Relaxed crystal structures

CuIn3V4O16 (P2/m), relaxed in r2SCAN+U:
{"group": "P2/m", "cell": {"a": 6.482, "b": 5.697, "c": 8.444, "beta": 90.36}, "sites": [["Cu", "1a", 0, 0, 0], ["In", "1d", 0.5, 0, 0], ["In", "1f", 0, 0.5, 0.5], ["In", "1h", 0.5, 0.5, 0.5], ["V", "2m", 0.2482, 0, 0.3513], ["V", "2n", 0.2353, 0.5, 0.8658], ["O", "2m", 0.0457, 0, 0.2291], ["O", "2m", 0.465, 0, 0.2489], ["O", "2n", 0.0286, 0.5, 0.7507], ["O", "2n", 0.445, 0.5, 0.7529], ["O", "4o", 0.2338, 0.2361, 0.9793], ["O", "4o", 0.2486, 0.2538, 0.4727]]}

NaPbVO5 (C2/c), relaxed in r2SCAN+U:
{"group": "C2/c", "cell": {"a": 7.057, "b": 9.321, "c": 7.399, "beta": 112.87}, "sites": [["Na", "4e", 0, 0.1626, 0.25], ["Pb", "4b", 0.5, 0, 0.5], ["V", "4e", 0, 0.178, 0.75], ["O", "4e", 0.5, 0.0945, 0.75], ["O", "8f", 0.1748, 0.0671, 0.9175], ["O", "8f", 0.3852, 0.2133, 0.3649]]}

ZnIn3V4O16 (P2/m), relaxed in r2SCAN+U:
{"group": "P2/m", "cell": {"a": 6.562, "b": 5.717, "c": 8.451, "beta": 90.7}, "sites": [["Zn", "1a", 0, 0, 0], ["In", "1d", 0.5, 0, 0], ["In", "1f", 0, 0.5, 0.5], ["In", "1h", 0.5, 0.5, 0.5], ["V", "2m", 0.2481, 0, 0.3538], ["V", "2n", 0.2458, 0.5, 0.8642], ["O", "2m", 0.0468, 0, 0.2323], ["O", "2m", 0.4608, 0, 0.2496], ["O", "2n", 0.0361, 0.5, 0.75], ["O", "2n", 0.4512, 0.5, 0.7495], ["O", "4o", 0.2462, 0.2422, 0.978], ["O", "4o", 0.2483, 0.2545, 0.4734]]}

CdNiIn6V8O32 (P2/m), relaxed in r2SCAN+U:
{"group": "P2/m", "cell": {"a": 6.596, "b": 11.372, "c": 8.47, "beta": 89.86}, "sites": [["Ni", "1a", 0, 0, 0], ["Cd", "1d", 0.5, 0, 0], ["In", "1b", 0, 0.5, 0], ["In", "1e", 0.5, 0.5, 0], ["In", "2k", 0, 0.2547, 0.5], ["In", "2l", 0.5, 0.2415, 0.5], ["V", "2m", 0.239, 0, 0.3473], ["V", "2n", 0.258, 0.5, 0.3614], ["V", "4o", 0.2321, 0.2443, 0.8637], ["O", "2m", 0.0421, 0, 0.2176], ["O", "2m", 0.4562, 0, 0.2567], ["O", "2n", 0.0508, 0.5, 0.2512], ["O", "2n", 0.4637, 0.5, 0.2481], ["O", "4o", 0.0307, 0.2552, 0.7494], ["O", "4o", 0.4394, 0.2372, 0.7511], ["O", "4o", 0.2082, 0.1138, 0.9785], ["O", "4o", 0.2477, 0.3754, 0.978], ["O", "4o", 0.2394, 0.127, 0.4691], ["O", "4o", 0.2582, 0.3708, 0.4781]]}

NiIn3V4O16 (P-1), relaxed in r2SCAN+U:
{"group": "P-1", "cell": {"a": 5.085, "b": 5.051, "c": 12.981, "alpha": 89.62, "beta": 88.9, "gamma": 111.66}, "sites": [["Ni", "1a", 0, 0, 0], ["In", "2i", 0.0181, 0.0129, 0.2415], ["In", "1b", 0, 0, 0.5], ["V", "2i", 0.6599, 0.3675, 0.1138], ["V", "2i", 0.3714, 0.6442, 0.3709], ["O", "2i", 0.7818, 0.2234, 0.0172], ["O", "2i", 0.7601, 0.2653, 0.2227], ["O", "2i", 0.8056, 0.7534, 0.1113], ["O", "2i", 0.2896, 0.2368, 0.1138], ["O", "2i", 0.2642, 0.7579, 0.2653], ["O", "2i", 0.2527, 0.7508, 0.4767], ["O", "2i", 0.7451, 0.786, 0.3703], ["O", "2i", 0.2297, 0.2684, 0.3711]]}
